Relaxed structures from a DFT study of SiMe3(OMe) adsorbed on bare C54-TiSi2(001)

They can include metastable forms and reference structures, such as a clean host or a free molecule. Learned potentials proposed many of the starting structures, and made any amorphous part.

A slab (4 C, 12 H, 1 O, 65 Si and 32 Ti atoms), relaxed in optB88-vdW with the first 48 atoms held:
114
Lattice="12.6778 0 0 -1.7814 12.6219 0 0 0 27.2808" pbc="T T F"
Si 5.014 0.257 5.052
Ti 2.265 0.789 5.052
Si 12.195 1.321 5.052
Si 9.545 1.835 5.052
Ti 6.797 2.366 5.052
Si 4.05 2.899 5.052
Si 1.398 3.412 5.052
Ti 11.329 3.945 5.052
Si 8.581 4.476 5.052
Si 5.93 4.99 5.052
Ti 3.183 5.522 5.052
Si 0.434 6.054 5.052
Si 10.462 6.568 5.052
Ti 7.714 7.1 5.052
Si 4.966 7.632 5.052
Si 2.316 8.146 5.052
Ti -0.433 8.677 5.052
Si 9.498 9.21 5.052
Si 6.847 9.723 5.052
Ti 4.099 10.256 5.052
Si 1.351 10.787 5.052
Si -1.299 11.3 5.052
Ti 8.631 11.833 5.052
Si 5.883 12.365 5.052
Ti 0 0 7.201
Si 9.93 0.532 7.201
Si 7.279 1.046 7.201
Ti 4.532 1.578 7.201
Si 1.783 2.11 7.201
Si 11.811 2.623 7.201
Ti 9.063 3.156 7.201
Si 6.315 3.688 7.201
Si 3.665 4.201 7.201
Ti 0.916 4.733 7.201
Si 10.847 5.265 7.201
Si 8.196 5.779 7.201
Ti 5.448 6.311 7.201
Si 2.701 6.843 7.201
Si 0.049 7.357 7.201
Ti 9.98 7.889 7.201
Si 7.231 8.421 7.201
Si 4.581 8.934 7.201
Ti 1.834 9.466 7.201
Si -0.914 9.999 7.201
Si 9.113 10.512 7.201
Ti 6.364 11.045 7.201
Si 3.617 11.576 7.201
Si 0.966 12.089 7.201
Si 3.593 0.557 9.337
Si 5.516 2.551 9.345
Si 0.142 3.627 9.331
Si 9.845 4.285 9.32
Si 4.535 5.26 9.337
Si 10.914 8.913 9.334
Ti 8.148 9.48 9.322
Si 2.736 10.543 9.342
Si 9.957 11.608 9.332
Si 0.918 1.06 9.375
Ti 10.856 1.609 9.42
Si 8.158 2.087 9.405
Ti 2.765 3.152 9.361
Si 1.829 5.757 9.387
Si 9.018 6.932 9.381
Si 6.349 7.388 9.359
Ti 3.628 7.888 9.42
Si 0.893 8.413 9.368
Si 5.406 10.043 9.38
Ti 0.013 11.043 9.402
Si 7.288 12.052 9.389
Ti 4.578 12.62 9.354
Ti 7.242 4.734 9.468
Ti 11.78 6.293 9.463
Si 11.282 3.826 11.138
Si 3.334 1.797 11.441
Ti 5.098 3.906 11.391
Ti 10.456 10.297 11.421
Si 11.246 0.097 11.452
Ti 8.499 0.642 11.521
Si 8.141 3.253 11.546
Si 2.148 4.527 11.481
Ti 9.43 5.641 11.513
Si 4.109 6.317 11.505
Si 6.632 6.259 11.517
Ti 1.458 7.112 11.499
Si 11.139 7.838 11.526
Ti 5.837 8.733 11.476
Si 3.189 9.458 11.484
Si 0.576 9.593 11.514
Ti 2.153 11.858 11.461
Si -0.602 12.462 11.471
Si 5.84 1.318 11.571
Si 8.574 8.275 11.579
Si 7.749 10.655 11.574
Ti 0.625 2.342 11.673
Si 4.762 11.567 11.726
Si -0.652 5.818 12.298
H 11.062 2.18 13.393
O 0.401 2.43 13.845
H 3.704 2.968 13.997
C 11.691 2.263 14.283
H 2.523 0.162 14.425
H 2.767 4.414 14.453
C 3.053 3.402 14.767
H 11.593 1.346 14.879
H 11.382 3.139 14.862
Si 1.566 2.336 15.128
C 2.022 0.537 15.327
H -0.639 12.528 15.506
H 3.638 3.483 15.696
H 2.708 0.409 16.175
H 0.378 4.027 16.526
C 0.743 3.002 16.673
H -0.091 2.387 17.03
H 1.494 3.034 17.474

The free adsorbate (4 C, 12 H, 1 O and 1 Si atoms), relaxed in optB88-vdW:
18
pbc="F F F"
Si -0.344 -0.129 0.052
C -2.029 -0.83 -0.335
H -2.619 -0.963 0.581
H -1.945 -1.806 -0.828
H -2.588 -0.163 -1.002
C 0.628 -1.281 1.169
H 1.626 -0.884 1.394
H 0.11 -1.423 2.127
H 0.755 -2.269 0.708
C -0.482 1.555 0.868
H -1.028 1.483 1.818
H -1.02 2.265 0.226
H 0.504 1.983 1.09
C 1.738 0.513 -1.57
O 0.415 0.012 -1.424
H 1.823 1.547 -1.203
H 1.989 0.502 -2.636
H 2.469 -0.111 -1.035

A slab (4 C, 12 H, 1 O, 65 Si and 32 Ti atoms), relaxed in rev-vdW-DF2 with the first 48 atoms held:
114
Lattice="12.6175 0 0 -1.7729 12.5619 0 0 0 27.1512" pbc="T T F"
Si 4.99 0.255 5.028
Ti 2.255 0.785 5.028
Si 12.138 1.314 5.028
Si 9.5 1.826 5.028
Ti 6.765 2.355 5.028
Si 4.03 2.885 5.028
Si 1.392 3.396 5.028
Ti 11.275 3.926 5.028
Si 8.541 4.455 5.028
Si 5.902 4.967 5.028
Ti 3.168 5.496 5.028
Si 0.432 6.026 5.028
Si 10.412 6.536 5.028
Ti 7.678 7.066 5.028
Si 4.942 7.595 5.028
Si 2.305 8.107 5.028
Ti -0.43 8.636 5.028
Si 9.453 9.166 5.028
Si 6.814 9.677 5.028
Ti 4.08 10.207 5.028
Si 1.344 10.736 5.028
Si -1.293 11.247 5.028
Ti 8.59 11.777 5.028
Si 5.855 12.306 5.028
Ti 0 0 7.167
Si 9.883 0.53 7.167
Si 7.244 1.041 7.167
Ti 4.51 1.571 7.167
Si 1.775 2.1 7.167
Si 11.755 2.611 7.167
Ti 9.02 3.141 7.167
Si 6.285 3.67 7.167
Si 3.647 4.181 7.167
Ti 0.912 4.71 7.167
Si 10.795 5.24 7.167
Si 8.157 5.751 7.167
Ti 5.422 6.281 7.167
Si 2.688 6.811 7.167
Si 0.049 7.322 7.167
Ti 9.932 7.852 7.167
Si 7.197 8.381 7.167
Si 4.559 8.892 7.167
Ti 1.825 9.421 7.167
Si -0.91 9.951 7.167
Si 9.069 10.462 7.167
Ti 6.334 10.992 7.167
Si 3.6 11.521 7.167
Si 0.961 12.032 7.167
Si 0.921 1.069 9.298
Si 8.117 2.08 9.342
Si 5.445 2.58 9.331
Ti 2.716 3.139 9.302
Si -0.029 3.715 9.333
Si 9.922 4.219 9.309
Ti 7.222 4.713 9.349
Si 4.503 5.226 9.312
Si 1.854 5.708 9.334
Ti 11.729 6.281 9.295
Si 8.988 6.848 9.335
Si 6.351 7.331 9.314
Si 0.929 8.343 9.302
Si 10.877 8.842 9.336
Ti 8.15 9.413 9.294
Si 5.405 9.957 9.306
Si 2.735 10.492 9.345
Si 9.941 11.494 9.299
Ti 6.319 0.002 9.368
Si 3.576 0.556 9.391
Ti 10.821 1.575 9.393
Ti 3.622 7.841 9.36
Ti 0.018 10.99 9.396
Si 7.259 11.981 9.367
Si 11.312 0.051 11.419
Ti 0.398 2.393 11.432
Si 10.283 3.107 11.437
Ti 5.023 3.9 11.435
Si 6.706 6.145 11.447
Si 4.154 6.393 11.447
Ti 5.822 8.634 11.447
Si 0.493 9.439 11.425
Ti 10.439 10.166 11.427
Si 5.092 11.169 11.408
Si -0.522 12.51 11.412
Ti 8.61 0.735 11.518
Si 3.169 1.944 11.536
Si 7.675 3.265 11.452
Si 2.253 4.39 11.485
Si -0.426 5.052 11.505
Ti 9.405 5.541 11.451
Ti 1.437 7.027 11.453
Si 11.273 7.482 11.52
Si 8.554 8.198 11.514
Si 3.089 9.273 11.456
Si 5.914 1.247 11.622
Si 7.72 10.576 11.552
Ti 2.205 11.784 11.643
H 9.569 0.628 13.413
O 1.833 11.842 13.421
Si 6.864 0.704 13.825
C 8.758 1.012 14.088
H 8.969 2.075 14.267
H 6.326 3.08 14.439
H 2.431 0.563 14.523
H 5.596 10.905 14.475
H 3.833 11.161 14.469
C 1.158 12.141 14.603
C 4.796 11.621 14.72
H 4.973 1.989 14.844
C 6.07 2.089 14.848
H 0.39 11.373 14.813
H 8.974 0.447 15.011
H 1.863 12.172 15.453
H 4.828 11.808 15.807
H 6.421 2.049 15.892

A slab (4 C, 12 H, 1 O, 65 Si and 32 Ti atoms), relaxed in vdW-DF2 with the first 48 atoms held:
114
Lattice="12.8861 0 0 -1.8106 12.8293 0 0 0 27.729" pbc="T T F"
Si 5.096 0.261 5.135
Ti 2.303 0.802 5.135
Si 12.396 1.342 5.135
Si 9.702 1.865 5.135
Ti 6.909 2.405 5.135
Si 4.116 2.946 5.135
Si 1.421 3.468 5.135
Ti 11.515 4.009 5.135
Si 8.722 4.55 5.135
Si 6.028 5.072 5.135
Ti 3.235 5.613 5.135
Si 0.442 6.154 5.135
Si 10.634 6.676 5.135
Ti 7.841 7.217 5.135
Si 5.048 7.757 5.135
Si 2.354 8.28 5.135
Ti -0.44 8.82 5.135
Si 9.654 9.361 5.135
Si 6.959 9.883 5.135
Ti 4.166 10.424 5.135
Si 1.373 10.964 5.135
Si -1.321 11.486 5.135
Ti 8.773 12.027 5.135
Si 5.979 12.568 5.135
Ti 0 0 7.319
Si 10.093 0.541 7.319
Si 7.399 1.063 7.319
Ti 4.606 1.604 7.319
Si 1.813 2.144 7.319
Si 12.005 2.666 7.319
Ti 9.212 3.207 7.319
Si 6.419 3.749 7.319
Si 3.725 4.27 7.319
Ti 0.931 4.811 7.319
Si 11.025 5.352 7.319
Si 8.331 5.873 7.319
Ti 5.538 6.415 7.319
Si 2.745 6.956 7.319
Si 0.05 7.478 7.319
Ti 10.144 8.019 7.319
Si 7.35 8.559 7.319
Si 4.656 9.081 7.319
Ti 1.864 9.622 7.319
Si -0.929 10.163 7.319
Si 9.262 10.685 7.319
Ti 6.469 11.226 7.319
Si 3.677 11.766 7.319
Si 0.982 12.288 7.319
Si 5.528 2.682 9.437
Si 0.94 1.034 9.464
Ti 11.057 1.601 9.501
Si 8.253 2.178 9.512
Ti 2.769 3.192 9.508
Si -0.029 3.802 9.487
Si 10.226 4.212 9.489
Ti 7.384 4.827 9.541
Si 1.96 5.838 9.527
Si 9.329 6.913 9.514
Si 6.43 7.508 9.451
Si 1.046 8.501 9.483
Si 10.938 9.126 9.503
Si 5.499 10.236 9.456
Ti -0.013 11.228 9.511
Si 10.051 11.834 9.508
Si 7.437 12.239 9.505
Ti 6.428 0.06 9.569
Si 3.722 0.541 9.574
Si 4.625 5.364 9.551
Ti -0.888 6.423 9.609
Ti 3.758 7.969 9.557
Ti 8.278 9.613 9.632
Si 2.678 10.637 9.621
Si -0.417 8.928 11.384
Ti 0.521 2.416 11.539
Si 7.828 7.095 11.495
Ti 8.769 0.802 11.579
Ti 5.024 3.802 11.627
Ti 9.811 5.508 11.622
Ti 5.906 8.888 11.576
Ti 10.515 10.535 11.629
Si 4.922 11.329 11.586
Si -0.444 12.719 11.594
Si 11.737 0.287 11.712
Si 3.258 1.736 11.657
Si 10.446 2.941 11.681
Si 7.936 3.422 11.667
Si 2.434 4.712 11.677
Ti 1.473 7.174 11.681
Si 3.067 9.342 11.716
Si -0.051 4.917 11.755
Si 5.189 6.407 11.762
Si 7.414 11.111 11.823
Ti 2.265 11.974 11.881
Si 6.448 1.735 12.499
Si 11.839 6.882 12.573
Si 8.475 9.184 12.592
O 2.024 11.819 13.7
H 1.637 10.109 14.802
Si 6.5 1.466 14.891
C 1.537 11.198 14.883
H 0.479 11.448 15.027
H 4.52 11.783 14.956
H 6.206 12.296 15.09
H 4.007 1.279 15.157
H 8.791 2.466 15.239
H 7.549 3.72 15.316
H 4.542 2.939 15.439
C 5.183 12.529 15.402
C 4.79 1.888 15.613
C 7.782 2.688 15.595
H 2.105 11.549 15.749
H 5.132 12.422 16.491
H 4.778 1.714 16.694
H 7.79 2.63 16.689

A slab (4 C, 12 H, 1 O, 65 Si and 32 Ti atoms), relaxed in optB88-vdW with the first 48 atoms held:
114
Lattice="12.6778 0 0 -1.7814 12.6219 0 0 0 27.2808" pbc="T T F"
Si 5.014 0.257 5.052
Ti 2.265 0.789 5.052
Si 12.195 1.321 5.052
Si 9.545 1.835 5.052
Ti 6.797 2.366 5.052
Si 4.05 2.899 5.052
Si 1.398 3.412 5.052
Ti 11.329 3.945 5.052
Si 8.581 4.476 5.052
Si 5.93 4.99 5.052
Ti 3.183 5.522 5.052
Si 0.434 6.054 5.052
Si 10.462 6.568 5.052
Ti 7.714 7.1 5.052
Si 4.966 7.632 5.052
Si 2.316 8.146 5.052
Ti -0.433 8.677 5.052
Si 9.498 9.21 5.052
Si 6.847 9.723 5.052
Ti 4.099 10.256 5.052
Si 1.351 10.787 5.052
Si -1.299 11.3 5.052
Ti 8.631 11.833 5.052
Si 5.883 12.365 5.052
Ti 0 0 7.201
Si 9.93 0.532 7.201
Si 7.279 1.046 7.201
Ti 4.532 1.578 7.201
Si 1.783 2.11 7.201
Si 11.811 2.623 7.201
Ti 9.063 3.156 7.201
Si 6.315 3.688 7.201
Si 3.665 4.201 7.201
Ti 0.916 4.733 7.201
Si 10.847 5.265 7.201
Si 8.196 5.779 7.201
Ti 5.448 6.311 7.201
Si 2.701 6.843 7.201
Si 0.049 7.357 7.201
Ti 9.98 7.889 7.201
Si 7.231 8.421 7.201
Si 4.581 8.934 7.201
Ti 1.834 9.466 7.201
Si -0.914 9.999 7.201
Si 9.113 10.512 7.201
Ti 6.364 11.045 7.201
Si 3.617 11.576 7.201
Si 0.966 12.089 7.201
Si 0.926 1.073 9.336
Ti 2.732 3.155 9.335
Ti 11.785 6.307 9.329
Si 6.377 7.368 9.35
Si 0.939 8.383 9.341
Ti 8.19 9.459 9.329
Si 5.428 10.013 9.34
Si 9.992 11.548 9.343
Ti 6.349 0.004 9.415
Si 3.592 0.566 9.443
Ti 10.874 1.582 9.447
Si 8.17 2.082 9.373
Si 5.468 2.591 9.362
Si -0.028 3.738 9.37
Si 9.968 4.239 9.353
Ti 7.257 4.734 9.402
Si 4.53 5.247 9.351
Si 1.866 5.723 9.373
Si 9.033 6.889 9.381
Ti 3.639 7.878 9.417
Si 10.926 8.875 9.382
Si 2.737 10.551 9.384
Ti 0.016 11.042 9.44
Si 7.297 12.029 9.398
Si 5.121 11.212 11.447
Si 11.392 0.035 11.478
Ti 8.687 0.735 11.535
Ti 0.389 2.406 11.463
Si 10.31 3.14 11.495
Si 7.711 3.225 11.487
Ti 5.064 3.905 11.461
Si 2.261 4.401 11.538
Ti 9.451 5.582 11.484
Si 6.747 6.218 11.494
Si 4.205 6.386 11.5
Ti 1.468 7.057 11.48
Ti 5.823 8.677 11.471
Si 3.066 9.35 11.498
Si 0.469 9.452 11.477
Ti 10.49 10.204 11.462
Si -0.528 12.584 11.457
Si 3.174 1.994 11.601
Si -0.417 5.081 11.563
Si 11.383 7.443 11.614
Si 8.557 8.289 11.599
Si 7.745 10.627 11.603
Si 5.969 1.213 11.718
Ti 2.203 11.843 11.691
H 9.539 0.589 13.521
O 1.819 11.902 13.47
Si 6.869 0.727 13.928
C 8.759 1.029 14.187
H 8.992 2.091 14.306
H 5.579 10.972 14.528
H 3.824 11.243 14.549
H 2.391 0.533 14.569
H 6.311 3.091 14.557
C 1.121 12.18 14.648
H 0.365 11.4 14.837
C 4.792 11.689 14.794
H 4.97 1.992 14.949
C 6.062 2.099 14.957
H 8.978 0.516 15.136
H 1.812 12.212 15.504
H 4.839 11.854 15.881
H 6.409 2.058 16

A slab (64 Si and 32 Ti atoms), relaxed in rev-vdW-DF2 with the first 48 atoms held:
96
Lattice="12.6175 0 0 -1.7729 12.5619 0 0 0 27.1512" pbc="T T F"
Si 4.99 0.255 5.028
Ti 2.255 0.785 5.028
Si 12.138 1.314 5.028
Si 9.5 1.826 5.028
Ti 6.765 2.355 5.028
Si 4.03 2.885 5.028
Si 1.392 3.396 5.028
Ti 11.275 3.926 5.028
Si 8.541 4.455 5.028
Si 5.902 4.967 5.028
Ti 3.168 5.496 5.028
Si 0.432 6.026 5.028
Si 10.412 6.536 5.028
Ti 7.678 7.066 5.028
Si 4.942 7.595 5.028
Si 2.305 8.107 5.028
Ti -0.43 8.636 5.028
Si 9.453 9.166 5.028
Si 6.814 9.677 5.028
Ti 4.08 10.207 5.028
Si 1.344 10.736 5.028
Si -1.293 11.247 5.028
Ti 8.59 11.777 5.028
Si 5.855 12.306 5.028
Ti 0 0 7.167
Si 9.883 0.53 7.167
Si 7.244 1.041 7.167
Ti 4.51 1.571 7.167
Si 1.775 2.1 7.167
Si 11.755 2.611 7.167
Ti 9.02 3.141 7.167
Si 6.285 3.67 7.167
Si 3.647 4.181 7.167
Ti 0.912 4.71 7.167
Si 10.795 5.24 7.167
Si 8.157 5.751 7.167
Ti 5.422 6.281 7.167
Si 2.688 6.811 7.167
Si 0.049 7.322 7.167
Ti 9.932 7.852 7.167
Si 7.197 8.381 7.167
Si 4.559 8.892 7.167
Ti 1.825 9.421 7.167
Si -0.91 9.951 7.167
Si 9.069 10.462 7.167
Ti 6.334 10.992 7.167
Si 3.6 11.521 7.167
Si 0.961 12.032 7.167
Ti 6.319 0.002 9.306
Si 3.583 0.581 9.322
Si 0.926 1.027 9.298
Si 5.471 2.567 9.316
Ti 2.722 3.137 9.301
Si 0.088 3.631 9.296
Si 9.827 4.258 9.283
Si 4.508 5.224 9.296
Si 8.974 6.89 9.341
Si 6.323 7.348 9.314
Si 0.896 8.363 9.331
Si 10.863 8.876 9.301
Ti 8.114 9.433 9.284
Si 5.379 9.992 9.337
Si 2.723 10.504 9.309
Si 9.904 11.544 9.306
Si 7.26 12.006 9.34
Ti 10.806 1.584 9.373
Si 8.118 2.079 9.351
Ti 7.219 4.713 9.403
Si 1.843 5.694 9.394
Ti 11.729 6.265 9.423
Ti 3.608 7.866 9.388
Ti 0.027 10.983 9.358
Si 11.13 3.686 11.197
Si 11.288 0.154 11.433
Ti 0.62 2.312 11.447
Ti 5.125 3.923 11.402
Si 6.655 6.21 11.45
Si 4.117 6.315 11.438
Ti 5.791 8.666 11.442
Ti 10.38 10.232 11.409
Ti 2.186 11.856 11.425
Si -0.558 12.371 11.426
Ti 8.507 0.675 11.482
Si 5.848 1.323 11.462
Si 3.338 1.978 11.5
Si 8.056 3.257 11.471
Ti 9.4 5.597 11.473
Ti 1.481 7.077 11.463
Si 11.065 7.768 11.491
Si 8.496 8.224 11.52
Si 3.105 9.419 11.463
Si 0.527 9.546 11.472
Si 7.67 10.633 11.49
Si 4.945 11.296 11.508
Si 2.359 4.342 11.588
Si -0.597 5.721 12.144

A slab (64 Si and 32 Ti atoms), relaxed in vdW-DF2 with the first 48 atoms held:
96
Lattice="12.8861 0 0 -1.8106 12.8293 0 0 0 27.729" pbc="T T F"
Si 5.096 0.261 5.135
Ti 2.303 0.802 5.135
Si 12.396 1.342 5.135
Si 9.702 1.865 5.135
Ti 6.909 2.405 5.135
Si 4.116 2.946 5.135
Si 1.421 3.468 5.135
Ti 11.515 4.009 5.135
Si 8.722 4.55 5.135
Si 6.028 5.072 5.135
Ti 3.235 5.613 5.135
Si 0.442 6.154 5.135
Si 10.634 6.676 5.135
Ti 7.841 7.217 5.135
Si 5.048 7.757 5.135
Si 2.354 8.28 5.135
Ti -0.44 8.82 5.135
Si 9.654 9.361 5.135
Si 6.959 9.883 5.135
Ti 4.166 10.424 5.135
Si 1.373 10.964 5.135
Si -1.321 11.486 5.135
Ti 8.773 12.027 5.135
Si 5.979 12.568 5.135
Ti 0 0 7.319
Si 10.093 0.541 7.319
Si 7.399 1.063 7.319
Ti 4.606 1.604 7.319
Si 1.813 2.144 7.319
Si 12.005 2.666 7.319
Ti 9.212 3.207 7.319
Si 6.419 3.749 7.319
Si 3.725 4.27 7.319
Ti 0.931 4.811 7.319
Si 11.025 5.352 7.319
Si 8.331 5.873 7.319
Ti 5.538 6.415 7.319
Si 2.745 6.956 7.319
Si 0.05 7.478 7.319
Ti 10.144 8.019 7.319
Si 7.35 8.559 7.319
Si 4.656 9.081 7.319
Ti 1.864 9.622 7.319
Si -0.929 10.163 7.319
Si 9.262 10.685 7.319
Ti 6.469 11.226 7.319
Si 3.677 11.766 7.319
Si 0.982 12.288 7.319
Si 9.171 6.999 9.408
Si 3.677 0.545 9.479
Si 0.909 1.046 9.476
Ti 2.76 3.209 9.536
Si 0.044 3.76 9.462
Si 10.028 4.405 9.464
Si 4.591 5.4 9.471
Si 6.505 7.379 9.511
Ti 3.687 8.029 9.502
Si 11.074 9.078 9.472
Ti 8.312 9.627 9.548
Si 5.649 10.101 9.479
Si 2.722 10.682 9.501
Si 10.089 11.861 9.488
Ti 10.994 1.662 9.56
Si 8.226 2.173 9.56
Si 5.642 2.59 9.564
Ti 7.378 4.755 9.566
Si 1.778 5.862 9.557
Ti 11.944 6.416 9.609
Si 0.94 8.581 9.567
Ti 0.024 11.229 9.559
Si 7.405 12.222 9.554
Ti 4.645 12.789 9.634
Si 4.192 10.243 11.392
Ti 4.857 3.997 11.538
Si 11.434 4.029 11.461
Ti 10.736 10.559 11.549
Si 3.223 1.658 11.626
Ti 0.584 2.456 11.578
Ti 9.38 5.928 11.623
Si 4.054 6.546 11.61
Ti 6.271 8.692 11.61
Ti 2.267 12.037 11.638
Si 11.55 0.21 11.655
Ti 8.722 0.731 11.661
Si 8.944 3.357 11.737
Si 2.215 4.691 11.689
Si 6.551 6.039 11.739
Ti 1.26 7.154 11.705
Si 11.444 8.107 11.66
Si 0.702 9.721 11.74
Si -0.601 12.782 11.668
Si 5.683 1.582 11.919
Si 7.967 11.113 11.854
Si 8.811 8.962 12.225
Si 4.772 12.365 12.526
Si 11.907 6.069 12.687

A slab (64 Si and 32 Ti atoms), relaxed in optB88-vdW with the first 48 atoms held:
96
Lattice="12.6778 0 0 -1.7814 12.6219 0 0 0 27.2808" pbc="T T F"
Si 5.014 0.257 5.052
Ti 2.265 0.789 5.052
Si 12.195 1.321 5.052
Si 9.545 1.835 5.052
Ti 6.797 2.366 5.052
Si 4.05 2.899 5.052
Si 1.398 3.412 5.052
Ti 11.329 3.945 5.052
Si 8.581 4.476 5.052
Si 5.93 4.99 5.052
Ti 3.183 5.522 5.052
Si 0.434 6.054 5.052
Si 10.462 6.568 5.052
Ti 7.714 7.1 5.052
Si 4.966 7.632 5.052
Si 2.316 8.146 5.052
Ti -0.433 8.677 5.052
Si 9.498 9.21 5.052
Si 6.847 9.723 5.052
Ti 4.099 10.256 5.052
Si 1.351 10.787 5.052
Si -1.299 11.3 5.052
Ti 8.631 11.833 5.052
Si 5.883 12.365 5.052
Ti 0 0 7.201
Si 9.93 0.532 7.201
Si 7.279 1.046 7.201
Ti 4.532 1.578 7.201
Si 1.783 2.11 7.201
Si 11.811 2.623 7.201
Ti 9.063 3.156 7.201
Si 6.315 3.688 7.201
Si 3.665 4.201 7.201
Ti 0.916 4.733 7.201
Si 10.847 5.265 7.201
Si 8.196 5.779 7.201
Ti 5.448 6.311 7.201
Si 2.701 6.843 7.201
Si 0.049 7.357 7.201
Ti 9.98 7.889 7.201
Si 7.231 8.421 7.201
Si 4.581 8.934 7.201
Ti 1.834 9.466 7.201
Si -0.914 9.999 7.201
Si 9.113 10.512 7.201
Ti 6.364 11.045 7.201
Si 3.617 11.576 7.201
Si 0.966 12.089 7.201
Ti 6.35 0.004 9.333
Si 0.927 1.036 9.336
Ti 2.741 3.147 9.335
Si 0.095 3.647 9.329
Si 9.876 4.278 9.325
Si 4.544 5.241 9.336
Si 10.918 8.91 9.341
Ti 8.147 9.482 9.32
Si 2.725 10.553 9.347
Si 9.943 11.611 9.344
Si 3.596 0.594 9.354
Ti 10.853 1.596 9.409
Si 8.154 2.086 9.398
Si 5.515 2.56 9.361
Si 1.846 5.708 9.436
Si 9.012 6.932 9.378
Si 6.346 7.385 9.359
Ti 3.627 7.898 9.431
Si 0.905 8.393 9.37
Si 5.401 10.055 9.385
Ti 0.021 11.033 9.418
Si 7.29 12.061 9.39
Ti 7.261 4.734 9.46
Ti 11.785 6.298 9.468
Si 11.222 3.755 11.238
Ti 5.182 3.926 11.428
Ti 10.447 10.292 11.431
Ti 2.139 11.907 11.446
Si 11.323 0.151 11.481
Ti 8.515 0.655 11.533
Ti 0.629 2.343 11.476
Si 8.211 3.255 11.526
Ti 9.434 5.636 11.505
Si 4.12 6.3 11.492
Si 6.646 6.262 11.509
Ti 1.498 7.088 11.497
Si 11.088 7.823 11.549
Ti 5.815 8.73 11.474
Si 0.57 9.543 11.521
Si 3.14 9.493 11.51
Si -0.613 12.464 11.475
Si 5.85 1.268 11.552
Si 3.375 1.996 11.558
Si 8.54 8.277 11.576
Si 7.737 10.66 11.561
Si 4.846 11.457 11.622
Si 2.428 4.302 11.683
Si -0.628 5.798 12.232
